Relaxed surfaces of Lu3GaMg2Ge2O12 (I41/a)

Miller indices refer to the conventional cell with roughly a = 12.2 Å, c = 12.3 Å. A slab's termination, or an adsorbate's site, needn't be the most stable one. Unless it was free, the lattice is the bulk crystal's, which may come from another functional.

A (001) slab (8 Ga, 16 Ge, 24 Lu, 16 Mg and 96 O atoms), relaxed in r2SCAN with the first 60 atoms held:
160
Lattice="12.1763 0 0 0 12.1763 0 0 0 27.5772" pbc="T T F"
O 5.275 1.865 12.044
O 6.902 4.223 12.044
O 0.676 7.852 12.032
O 11.5 10.412 12.032
Ga 0 0 12.246
Mg 6.088 0 12.246
Lu 3.096 1.533 12.217
Ge 9.175 1.521 12.247
Ge 3.001 4.567 12.247
Lu 9.081 4.555 12.217
Ga 0 6.088 12.246
Mg 6.088 6.088 12.246
Ge 9.175 7.609 12.246
Ge 3.001 10.655 12.246
Lu 3.096 7.621 12.276
Lu 9.081 10.643 12.276
O 5.275 7.953 12.449
O 6.902 10.311 12.449
O 0.676 1.764 12.461
O 11.5 4.324 12.461
O 10.305 0.384 12.983
O 1.872 5.704 12.983
O 8.026 6.503 12.966
O 4.15 11.762 12.966
O 9.818 8.748 13.398
O 2.358 9.517 13.398
O 8.526 2.616 13.454
O 3.65 3.472 13.454
Mg 0 3.044 13.789
Lu 6.088 3.044 13.757
Lu 0 9.132 13.82
Mg 6.088 9.132 13.789
O 11.749 6.694 14.123
O 0.428 11.57 14.123
O 6.473 0.686 14.179
O 5.704 5.402 14.179
O 2.66 1.172 14.594
O 9.516 4.916 14.594
O 3.459 7.194 14.612
O 8.718 11.07 14.612
O 10.896 2.368 15.117
O 1.28 3.72 15.117
O 7.267 8.319 15.128
O 4.909 9.946 15.128
Ge 1.523 0.043 15.33
Ge 7.611 0.043 15.331
Ga 3.044 3.044 15.331
Ga 9.132 3.044 15.331
Ge 4.565 6.045 15.331
Ge 10.653 6.045 15.33
Lu 7.599 6.14 15.302
Mg 3.044 9.132 15.331
Mg 9.132 9.132 15.331
Lu 4.577 12.125 15.302
Lu 1.511 6.14 15.36
Lu 10.666 12.125 15.36
O 4.808 2.368 15.545
O 7.368 3.72 15.545
O 1.179 8.319 15.533
O 10.997 9.946 15.533
Mg 0 3.044 7.701
O 5.663 0.863 7.934
Lu 6.088 3.044 7.925
O 6.513 5.225 7.934
O 0.211 6.279 7.887
O 11.965 11.985 7.887
O 8.721 7.189 8.448
O 3.455 11.075 8.448
O 9.454 1.109 8.519
O 2.722 4.979 8.519
O 1.256 2.284 8.808
O 10.92 3.804 8.808
O 4.658 8.322 8.992
O 7.518 9.942 8.992
Ge 10.733 0.032 9.068
Ge 4.595 0.062 9.081
Ge 7.581 6.026 9.081
Ge 1.443 6.056 9.068
Lu 10.656 6.187 9.207
Lu 1.52 12.077 9.207
Mg 9.22 2.983 9.287
Mg 2.956 3.105 9.287
Lu 4.497 6.137 9.273
Ga 9.095 9.01 9.263
Ga 3.081 9.254 9.263
Lu 7.679 12.127 9.273
O 7.342 2.426 9.364
O 4.835 3.662 9.364
O 10.79 8.359 9.474
O 1.387 9.906 9.474
O 2.508 7.257 9.846
O 9.668 11.008 9.846
O 3.439 1.155 9.871
O 8.738 4.933 9.871
O 6.456 6.708 10.257
O 5.72 11.557 10.257
O 11.773 0.669 10.392
O 0.403 5.42 10.392
Mg 0 9.132 10.596
Lu 6.088 9.132 10.597
Lu 0 3.044 10.718
Mg 6.088 3.044 10.768
O 9.864 2.669 11.135
O 2.312 3.419 11.135
O 8.458 8.691 11.082
O 3.718 9.573 11.082
O 8.026 0.435 11.489
O 4.151 5.653 11.489
O 10.294 6.451 11.543
O 1.882 11.813 11.543
O 8.781 1.143 16.046
O 3.395 4.945 16.046
O 9.58 7.228 16.038
O 2.596 11.037 16.038
O 0.345 0.626 16.467
O 11.831 5.462 16.467
O 5.644 6.831 16.503
O 6.532 11.433 16.503
Lu 6.088 9.132 16.748
Mg 0 9.132 16.809
Lu 0 3.044 17.034
O 2.434 2.519 17.148
Mg 6.088 3.044 17.121
O 9.743 3.569 17.148
O 3.627 8.773 17.258
O 8.55 9.491 17.258
O 4.234 0.375 17.654
O 7.943 5.713 17.654
O 6.878 1.453 18.161
O 5.298 4.635 18.161
O 2.192 6.471 18.164
Lu 9.281 7.572 18.247
O 11.678 7.835 18.226
O 0.498 10.43 18.226
Lu 2.895 10.692 18.247
O 9.984 11.793 18.164
Lu 9.15 1.708 18.34
Lu 3.026 4.38 18.34
Ga 6.071 6.26 18.349
Ga 6.105 12.005 18.349
Mg 12.159 0.173 18.391
Mg 0.017 5.915 18.391
Ge 3.085 1.503 18.474
O 11.259 1.842 18.523
O 0.917 4.246 18.523
Ge 9.091 4.585 18.474
Ge 3.192 7.791 18.672
O 7.093 7.839 18.73
O 5.083 10.425 18.73
Ge 8.984 10.474 18.672
O 1.93 0.313 19.029
O 10.246 5.775 19.029
O 4.714 7.373 19.445
O 7.462 10.891 19.445
O 3.655 2.693 19.544
O 8.521 3.395 19.544
O 2.245 8.937 19.659
Lu 0 9.132 19.669
Mg 6.088 9.132 19.73
O 9.931 9.328 19.659

A (100) slab (8 Ga, 16 Ge, 24 Lu, 16 Mg and 96 O atoms), relaxed in r2SCAN:
160
Lattice="12.1763 0 0 0 12.3372 0 0 0 27.4163" pbc="T T F"
O 8.439 7.729 6.955
O 8.26 0.797 7.288
Ge 7.873 11.494 7.446
O 0.1 1.757 7.469
Ga 9.117 9.18 7.702
O 6.909 4.003 7.757
O 10.841 9.699 7.799
Lu 7.409 6.191 7.874
O 4.034 3.495 8.037
O 1.037 8.187 8.015
Mg 8.129 2.476 8.125
Lu 1.604 6.193 8.077
Ge 1.454 1.016 8.187
O 2.046 11.8 8.329
O 3.3 4.672 8.544
O 12.094 5.177 8.605
O 6.486 11.302 8.572
O 5.844 7.103 8.729
Ge 5.65 3.426 8.859
Ge 12.017 9.057 8.896
Lu 11.858 3.174 9.101
Lu 5.962 9.161 9.237
O 9.63 3.054 9.286
O 1.82 2.224 9.389
O 3.892 9.154 9.436
O 8.447 9.279 9.432
O 6.485 1.983 9.503
O 8.076 6.002 9.835
O 1.92 6.412 10.068
O 0.432 10.289 10.098
O 10.38 12.095 10.139
O 4.252 0.188 10.171
O 11.354 7.972 10.188
Ga 6.06 12.323 10.217
O 5.433 4.356 10.328
Lu 2.883 10.806 10.28
Mg 9.066 4.536 10.603
Mg 12.119 6.067 10.604
Mg 6.1 6.277 10.642
Mg 3.128 7.834 10.632
Mg 9.045 10.763 10.612
Mg 2.95 1.441 10.792
Lu 3.132 4.742 10.791
Ga 12.051 12.076 10.798
Lu 9.271 1.501 10.865
Lu 9.146 7.646 10.874
O 7.769 12.279 11.033
O 11.492 1.915 11.078
O 0.739 4.183 11.052
O 5.635 10.483 11.063
O 6.823 8.098 11.179
O 1.601 0.092 11.339
O 10.295 5.796 11.486
O 4.258 6.473 11.514
O 8.253 3.204 11.787
O 2.213 9.128 11.761
O 3.679 2.869 11.879
O 9.772 9.511 11.96
Lu 6.106 3.109 12.122
Lu 0.077 9.117 12.071
Ge 0.058 3.057 12.192
Ge 6.161 9.325 12.228
O 5.738 0.86 12.593
O 6.545 5.478 12.599
O 0.396 6.864 12.555
O 11.741 11.515 12.64
O 3.42 11.216 13.028
O 9.498 1.139 13.095
O 2.671 4.972 13.071
O 8.767 7.377 13.149
O 1.185 2.3 13.314
O 11.066 3.724 13.325
O 4.965 8.63 13.298
O 7.286 10.034 13.401
Ge 4.572 0.035 13.611
Lu 4.634 6.282 13.625
Mg 3.067 9.301 13.622
Ga 3.019 3.091 13.681
Lu 10.648 6.019 13.668
Ge 1.538 6.152 13.663
Ga 9.157 9.259 13.736
Lu 1.528 12.188 13.748
Lu 7.542 0.113 13.791
Mg 9.109 3.133 13.794
Ge 7.605 6.203 13.805
Ge 10.639 12.321 13.753
O 4.89 3.865 14.015
O 7.211 2.462 14.119
O 10.991 8.469 14.102
O 1.11 9.893 14.091
O 3.409 1.208 14.267
O 2.679 7.307 14.322
O 9.505 11.14 14.345
O 8.756 5.047 14.388
O 0.435 5.346 14.776
O 6.438 7.029 14.823
O 5.631 11.646 14.817
O 11.781 0.695 14.861
Ge 6.015 3.157 15.188
Ge 12.119 9.226 15.224
Lu 12.1 2.948 15.346
Lu 6.07 9.278 15.294
O 2.405 3.342 15.457
O 8.497 9.038 15.537
O 3.924 9.373 15.63
O 9.963 2.959 15.655
O 7.918 0.305 15.903
O 1.881 11.964 15.931
O 10.575 6.261 16.077
O 5.353 1.93 16.237
O 0.685 8.083 16.338
O 6.542 4.314 16.354
O 4.408 6.11 16.383
O 11.438 10.352 16.364
Lu 3.031 1.477 16.543
Ga 0.126 5.907 16.619
Mg 9.226 7.61 16.624
Lu 2.905 7.669 16.551
Lu 9.044 10.911 16.626
Mg 6.076 0.109 16.774
Mg 9.048 1.665 16.784
Mg 3.131 4.594 16.805
Mg 3.11 10.705 16.813
Mg 0.057 12.236 16.813
Lu 9.293 4.638 17.136
O 6.743 10.525 17.088
O 0.822 1.803 17.229
Ga 6.116 6.154 17.199
O 7.924 6.356 17.245
O 10.256 0.243 17.348
O 11.744 4.12 17.319
O 1.796 5.926 17.277
O 4.1 12.171 17.582
O 5.692 8.151 17.913
O 8.284 2.985 17.98
O 3.729 3.111 17.984
O 10.357 8.393 18.027
O 2.547 9.223 18.13
Lu 6.214 2.993 18.179
Lu 0.318 9.343 18.315
Ge 0.159 2.889 18.52
Ge 6.526 9.595 18.557
O 6.332 0.935 18.687
O 5.69 5.134 18.845
O 0.082 11.345 18.811
O 8.877 10.84 18.872
O 10.13 5.632 19.087
Ge 10.722 7.184 19.229
Lu 10.572 0.025 19.339
Mg 4.048 8.644 19.292
O 11.139 2.019 19.401
O 8.142 9.663 19.379
Lu 4.767 0.022 19.542
O 1.336 3.53 19.618
Ga 3.059 3.011 19.715
O 5.267 10.172 19.659
O 12.077 7.925 19.948
Ge 4.304 5.325 19.97
O 3.916 6.965 20.129
O 3.738 1.56 20.461

A (001) slab (8 Ga, 16 Ge, 24 Lu, 16 Mg and 96 O atoms), relaxed in r2SCAN with the first 64 atoms held:
160
Lattice="12.1763 0 0 0 12.1763 0 0 0 27.2743" pbc="T T F"
O 4.217 0.384 11.541
O 7.96 5.704 11.541
O 1.938 6.503 11.559
O 10.238 11.762 11.559
O 6.764 1.764 12.064
O 5.412 4.324 12.064
O 11.363 7.953 12.075
O 0.814 10.311 12.075
Lu 9.184 7.621 12.249
Lu 2.992 10.643 12.249
Mg 0 0 12.278
Ga 6.088 0 12.278
Ge 3.087 1.521 12.277
Lu 9.184 1.533 12.307
Lu 2.992 4.555 12.307
Ge 9.089 4.567 12.277
Mg 0 6.088 12.278
Ga 6.088 6.088 12.278
Ge 3.087 7.609 12.278
Ge 9.089 10.655 12.278
O 11.363 1.865 12.48
O 0.814 4.223 12.48
O 6.764 7.852 12.492
O 5.412 10.412 12.492
O 1.938 0.415 12.997
O 10.238 5.673 12.997
O 4.217 6.472 13.015
O 7.96 11.792 13.015
O 3.73 2.66 13.429
O 8.446 3.429 13.429
O 2.438 8.705 13.486
O 9.738 9.56 13.486
Mg 0 3.044 13.82
Lu 0 9.132 13.789
Mg 6.088 9.132 13.82
Lu 6.088 3.044 13.851
O 5.661 0.606 14.154
O 6.516 5.482 14.154
O 0.385 6.774 14.21
O 11.792 11.49 14.21
O 9.547 1.106 14.643
O 2.629 4.982 14.643
O 8.748 7.261 14.625
O 3.428 11.004 14.625
O 4.808 8.456 15.148
O 7.368 9.808 15.148
O 1.179 2.231 15.16
O 10.997 3.858 15.16
Lu 1.511 0.052 15.333
Lu 10.666 6.036 15.333
Lu 7.599 0.052 15.391
Mg 3.044 3.044 15.362
Mg 9.132 3.044 15.362
Lu 4.577 6.036 15.391
Ge 1.523 6.131 15.363
Ge 7.611 6.131 15.361
Ga 3.044 9.132 15.362
Ga 9.132 9.132 15.362
Ge 4.565 12.133 15.361
Ge 10.653 12.133 15.363
O 7.267 2.231 15.565
O 4.909 3.858 15.565
O 10.896 8.456 15.576
O 1.28 9.808 15.576
Mg 0 3.044 7.532
Mg 6.088 9.132 7.57
Lu 6.088 3.044 7.852
Lu 0 9.132 7.925
O 6.457 0.868 8.039
O 5.72 5.22 8.039
O 11.756 6.936 7.988
O 0.421 11.328 7.988
O 2.7 1.122 8.519
O 9.476 4.966 8.519
O 3.428 7.154 8.512
O 8.748 11.111 8.512
O 10.888 2.288 8.803
O 1.288 3.8 8.803
O 7.258 8.254 8.836
O 4.918 10.01 8.836
Ge 7.615 0.107 9.131
Ge 4.561 5.981 9.131
Ge 10.663 6.14 9.119
Ge 1.513 12.124 9.119
O 4.753 2.524 9.331
Ga 2.9 2.962 9.257
Ga 9.277 3.126 9.257
O 7.423 3.564 9.331
Lu 7.601 6.121 9.299
Lu 1.533 6.175 9.341
Mg 3.2 9.068 9.262
Mg 8.976 9.196 9.262
Lu 4.576 12.143 9.299
Lu 10.643 12.09 9.341
O 1.279 8.495 9.362
O 10.898 9.769 9.362
O 9.497 7.252 9.849
O 2.679 11.012 9.849
O 8.791 1.21 9.884
O 3.386 4.878 9.884
O 0.377 0.639 10.277
O 11.8 5.449 10.277
O 5.674 6.653 10.338
O 6.502 11.611 10.338
Mg 6.088 3.044 10.81
Mg 0 9.132 10.818
Lu 6.088 9.132 10.791
Lu 0 3.044 10.853
O 2.379 2.594 11.044
O 9.797 3.494 11.044
O 3.795 8.72 11.107
O 8.381 9.545 11.107
O 3.422 1.11 15.958
O 8.754 4.978 15.958
O 2.702 7.242 16.01
O 9.474 11.022 16.01
O 11.753 0.678 16.474
O 0.423 5.41 16.474
O 6.456 6.785 16.455
O 5.72 11.479 16.455
Lu 0 3.044 17.032
Mg 6.088 3.044 16.968
Mg 0 9.132 17.019
Lu 6.088 9.132 17.096
O 9.839 2.636 17.23
O 2.337 3.452 17.23
O 8.505 8.684 17.163
O 3.671 9.581 17.163
O 10.376 6.571 17.627
O 1.8 11.694 17.627
O 7.933 0.501 17.712
O 4.243 5.587 17.712
O 5.16 1.755 18
O 7.016 4.334 18
O 0.789 7.715 18.018
O 11.388 10.549 18.018
Ga 12.032 0.05 18.322
Ga 0.144 6.038 18.322
Lu 3.062 1.534 18.402
Lu 9.114 4.554 18.402
Mg 6.201 6.101 18.407
Lu 2.997 7.634 18.425
Lu 9.179 10.63 18.425
Mg 5.976 12.163 18.407
Ge 9.117 1.6 18.485
Ge 3.059 4.488 18.485
Ge 9.209 7.652 18.459
Ge 2.967 10.612 18.459
O 0.745 1.632 18.615
O 11.431 4.456 18.615
O 5.212 7.832 18.586
O 6.965 10.432 18.586
O 8.11 6.443 19.041
O 4.066 11.822 19.041
O 10.221 0.37 19.075
O 1.955 5.718 19.075
O 9.705 8.883 19.543
O 2.472 9.382 19.543
O 8.623 2.814 19.608
O 3.553 3.274 19.608

A (101) slab (8 Ga, 16 Ge, 24 Lu, 16 Mg and 96 O atoms), relaxed in r2SCAN with the first 92 atoms held:
160
Lattice="10.5916 0 0 3.5926 9.9637 0 0 0 33.3805" pbc="T T F"
O 4.612 2.402 11.944
O 7.331 2.256 12.17
O 4.387 5.808 12.39
Lu 5.943 0.455 12.514
Lu 5.931 4.229 12.505
Mg 2.462 5.449 12.492
O 11.358 8.816 12.492
Ge 13.053 9.222 12.493
O 2.019 0.911 12.701
O 9.805 3.69 12.689
O 9.893 0.942 12.785
O 1.891 3.608 12.854
O 8.748 8.424 13.139
O 6.881 6.185 13.366
Mg 3.313 2.327 13.576
Ga 8.609 2.327 13.576
Mg 5.11 7.309 13.576
Mg 10.405 7.309 13.576
O 3.338 8.433 13.786
O 12.063 6.194 14.012
O 4.735 1.047 14.297
O 4.608 3.743 14.45
O 7.325 3.713 14.367
O 7.414 0.965 14.462
Lu 0.695 0.425 14.646
Lu 11.275 4.2 14.637
Ge 7.758 5.397 14.658
O 9.453 5.802 14.659
Mg 7.757 9.169 14.659
O 5.832 8.811 14.761
O 9.887 2.399 14.981
O 2.014 2.253 15.207
O 4.599 6.481 15.421
O 10.862 8.137 15.46
Lu 5.898 2.269 15.726
Lu 13.024 7.275 15.685
Ge 4.213 4.818 15.773
Ge 11.306 9.8 15.772
O 13.037 9.628 16.059
O 2.507 4.959 16.159
O 7.311 5.877 16.286
O 8.123 8.432 16.439
Ge 2.367 1.716 16.827
Mg 9.461 2.926 16.825
O 10.582 4.539 16.804
Lu 9.465 6.712 16.797
Lu 5.979 7.92 16.803
O 1.408 0.248 16.895
O 6.757 0.557 17.039
O 4.083 1.516 17.108
O 5.087 4.043 17.094
O 7.563 3.157 17.277
O 3.814 7.964 17.578
O 11.683 6.774 17.665
Ga 6.813 4.786 17.909
Ga 12.109 4.786 17.909
Mg 8.609 9.767 17.909
Ga 13.905 9.767 17.909
O 9.812 1.608 18.239
O 1.943 2.797 18.153
O 6.063 6.414 18.54
O 8.539 5.528 18.723
O 9.543 8.055 18.709
O 6.868 9.015 18.778
O 12.218 9.323 18.922
Lu 7.646 1.651 19.014
Lu 4.161 2.86 19.021
O 3.044 5.032 19.014
Mg 4.165 6.646 18.992
Ge 11.258 7.856 18.991
O 5.503 1.14 19.379
O 6.314 3.695 19.531
O 11.118 4.613 19.658
O 4.181 9.907 19.758
Ge 9.412 4.753 20.044
Ge 5.912 9.734 20.045
Lu 11.193 2.296 20.133
Lu 7.728 7.302 20.092
O 2.763 1.434 20.357
O 9.026 3.09 20.396
O 11.611 7.318 20.611
O 3.739 7.172 20.836
O 7.793 0.76 21.057
Mg 5.868 0.402 21.159
O 4.172 3.769 21.158
Ge 5.868 4.174 21.159
Lu 2.35 5.371 21.181
Lu 12.93 9.146 21.171
O 9.018 5.828 21.368
O 6.212 8.606 21.355
O 6.301 5.859 21.451
O 8.89 8.525 21.521
O 10.906 1.014 7.762
O 11.796 3.526 7.797
Ge 9.446 6.823 8.009
O 7.136 9.637 8.073
Lu 2.294 1.721 8.23
O 8.746 5.187 8.152
Mg 6.054 8.084 8.18
Lu 9.79 2.927 8.29
O 11.149 6.646 8.542
O 4.23 8.23 8.758
O 7.597 3.072 8.916
O 4.535 1.798 9.039
Ga 7.116 4.806 9.193
Mg 12.06 4.896 9.174
O 6.301 6.464 9.177
Ga 14.155 9.886 9.25
Ga 8.547 9.85 9.283
O 8.956 7.814 9.535
O 9.643 1.463 9.97
O 6.651 0.045 10.149
O 1.59 0.634 10.129
O 2.5 3.173 10.063
O 10.471 4.065 10.143
O 5.207 4.403 10.209
Mg 7.718 1.707 10.275
Ge 4.228 2.946 10.312
Lu 4.32 6.695 10.356
Lu 11.276 7.8 10.365
O 2.208 6.113 10.581
O 13.421 8.742 10.833
O 7.782 5.072 11.069
O 7.738 9.675 11.064
Ge 9.498 4.804 11.381
Ge 6.033 9.789 11.425
Lu 11.338 2.392 11.479
Lu 7.863 7.37 11.519
O 10.012 6.454 11.705
O 5.675 8.091 11.662
O 1.506 3.363 21.863
O 10.383 1.099 22.107
Ga 5.056 7.159 22.252
Mg 10.276 7.229 22.297
Mg 3.2 2.33 22.392
Mg 8.509 2.272 22.368
O 6.747 3.311 22.369
O 4.778 1.129 22.567
O 3.904 5.841 23.049
O 11.721 5.946 23.012
O 11.581 8.684 22.952
Ge 0.834 0.229 23.178
O 3.774 8.604 23.167
Mg 11.007 4.19 23.26
Lu 7.861 8.963 23.387
O 9.175 3.868 23.474
Lu 7.664 5.407 23.461
O 2.368 0.692 23.615
O 6.358 7.353 23.615
O 8.916 7.086 23.808
O 7.897 1.376 24.062
Lu 5.801 2.178 24.083
O 3.798 3.191 24.133
Lu 12.93 7.158 24.327
Ge 11.147 9.65 24.427
Ge 4.296 4.832 24.524
O 6.025 4.501 24.7
O 9.41 9.896 24.714
O 12.103 8.719 25.522
O 3.3 5.75 25.597

A (110) slab (8 Ga, 16 Ge, 24 Lu, 16 Mg and 96 O atoms), relaxed in r2SCAN with the first 93 atoms held:
160
Lattice="10.5916 0 0 -3.4064 10.0289 0 0 0 33.3798" pbc="T T F"
O 5.793 1.06 11.938
O 5.67 3.775 11.925
O 2.992 3.959 11.912
O 3.074 1.328 11.951
Lu 9.677 0.62 12.213
Ge 2.692 5.659 12.228
O 0.961 5.994 12.233
Lu -0.882 4.39 12.286
O 4.455 9.075 12.258
Ge 2.74 9.419 12.289
O 0.512 2.521 12.776
O 8.387 2.464 12.845
O -0.408 8.144 12.906
O 5.875 6.924 13.075
Mg 2.648 0 13.334
Lu 4.462 2.533 13.334
Mg 6.241 5.014 13.334
Lu 8.019 7.496 13.334
O 8.166 5.283 13.592
O 3.136 6.226 13.823
O -2.656 9.755 13.761
O 2.315 8.817 13.891
O 8.866 0.33 14.434
Ge 7.992 1.862 14.44
Ge 0.945 3.116 14.379
O 0.068 4.63 14.409
Lu 4.533 8.099 14.381
Lu 0.974 6.854 14.455
O 3.769 0.831 14.717
O 2.64 3.319 14.729
O 5.25 4.076 14.743
O 6.286 1.599 14.755
O -1.193 7.026 15.273
O 6.687 8.078 15.36
Ga 0 0 15.486
Ga 5.296 0 15.486
Mg -1.703 5.014 15.486
Mg 3.593 5.014 15.486
O 0.499 1.951 15.613
O 8.378 3.003 15.699
O 1.935 5.953 16.23
O 4.545 6.71 16.243
O 0.899 8.43 16.217
O 3.416 9.198 16.256
Lu 6.211 3.174 16.518
Ge -0.807 8.167 16.533
O -1.681 9.699 16.538
Lu 2.652 1.93 16.591
O 7.117 5.399 16.563
Ge 6.24 6.913 16.594
O 4.87 1.212 17.081
O 4.049 3.803 17.15
O 9.842 0.274 17.211
O -0.981 4.746 17.38
Mg 7.944 0 17.639
Lu -0.833 2.533 17.639
Mg 0.945 5.014 17.639
Lu 2.723 7.496 17.639
O 1.31 3.105 17.897
O 7.593 1.885 18.066
O -1.201 7.564 18.128
O 6.673 7.508 18.196
Ge 4.445 0.61 18.684
O 2.73 0.954 18.714
O 6.225 4.035 18.739
Ge 4.493 4.37 18.745
Lu 8.067 5.639 18.686
Lu -2.491 9.409 18.759
O 1.515 6.254 19.048
O 4.111 8.7 19.022
O 1.392 8.969 19.034
O 4.193 6.07 19.06
O 0.056 1.377 19.578
O 8.779 3.607 19.665
Mg 1.796 2.507 19.791
Ga 7.092 2.507 19.791
Mg 0.093 7.522 19.791
Ga 5.389 7.522 19.791
O 5.405 1.408 19.918
O 3.537 3.637 20.004
O -1.206 6.075 20.548
O -1.329 8.79 20.535
O 6.584 8.973 20.522
O 6.667 6.343 20.561
Ge 9.691 0.645 20.838
O 7.96 0.979 20.843
Lu 2.678 5.634 20.823
O 0.863 4.061 20.868
Ge -0.853 4.404 20.899
Lu 2.711 9.404 20.896
O 4.105 7.535 21.386
O 6.591 3.129 21.516
O 1.388 7.479 21.455
O 8.966 1.304 7.767
Mg 7.737 0.158 8.747
O 3.156 5.445 8.665
O 2.402 9.686 8.675
Mg 1.406 4.951 9.217
Lu 2.795 7.579 9.208
Lu 9.632 2.338 9.291
O 4.718 8.4 9.401
O 5.783 2.549 9.539
O 3.073 2.542 9.566
O 0.743 6.696 9.573
Lu 4.547 0.894 9.914
Lu 4.483 4.206 9.936
O 6.183 5.99 9.881
O -0.667 9.03 9.957
O 0.603 1.043 10.379
O 0.507 3.682 10.355
O 8.352 3.94 10.367
Ge 7.705 5.526 10.355
Ge -2.221 9.459 10.375
O 8.464 1.197 10.521
O 3.649 6.453 11.044
Ga 1.932 2.547 11.052
Mg 6.984 2.471 11.134
Ga 0.199 7.515 11.134
Mg 5.316 7.574 11.084
O 1.79 8.618 11.072
O -1.708 6.418 11.244
O 7.207 8.635 11.326
O 2.331 1.925 21.752
Mg 2.668 0.005 21.876
Lu 4.414 2.475 21.856
Mg 6.301 5.023 21.931
Lu -2.468 7.492 21.907
O 4.588 0.275 22.168
O 4.415 4.68 22.287
O 9.25 3.716 22.417
O 9.973 1.127 22.535
Lu 7.84 2.043 22.914
Ge 4.549 8.094 23.023
Lu 0.822 3.195 23.131
O 2.056 5.473 23.107
Ge 1.015 6.935 23.119
O 6.264 8.284 23.222
O 3.687 9.633 23.153
O 7.43 5.801 23.303
O -0.697 6.61 23.257
O -1.673 9.093 23.265
O 5.724 1.984 23.936
Ga 3.797 5.091 23.968
Mg -3.298 9.881 24.018
Mg 1.806 9.981 24.013
O 3.067 3.217 24.268
Ga -1.599 5 24.35
O 4.256 6.919 24.303
O 1.232 8.107 24.383
O 0.997 1.535 24.683
O 7.842 3.348 24.72
O -0.007 4.236 24.663
Ge 2.66 1.678 24.932
Lu 6.605 6.833 25.03
Lu -1.054 8.136 25.07
O 5.305 4.746 25.157
Ge 6.15 3.169 25.25
O 3.62 0.36 25.362
O -2.015 6.273 25.644
O 7.519 8.677 25.552
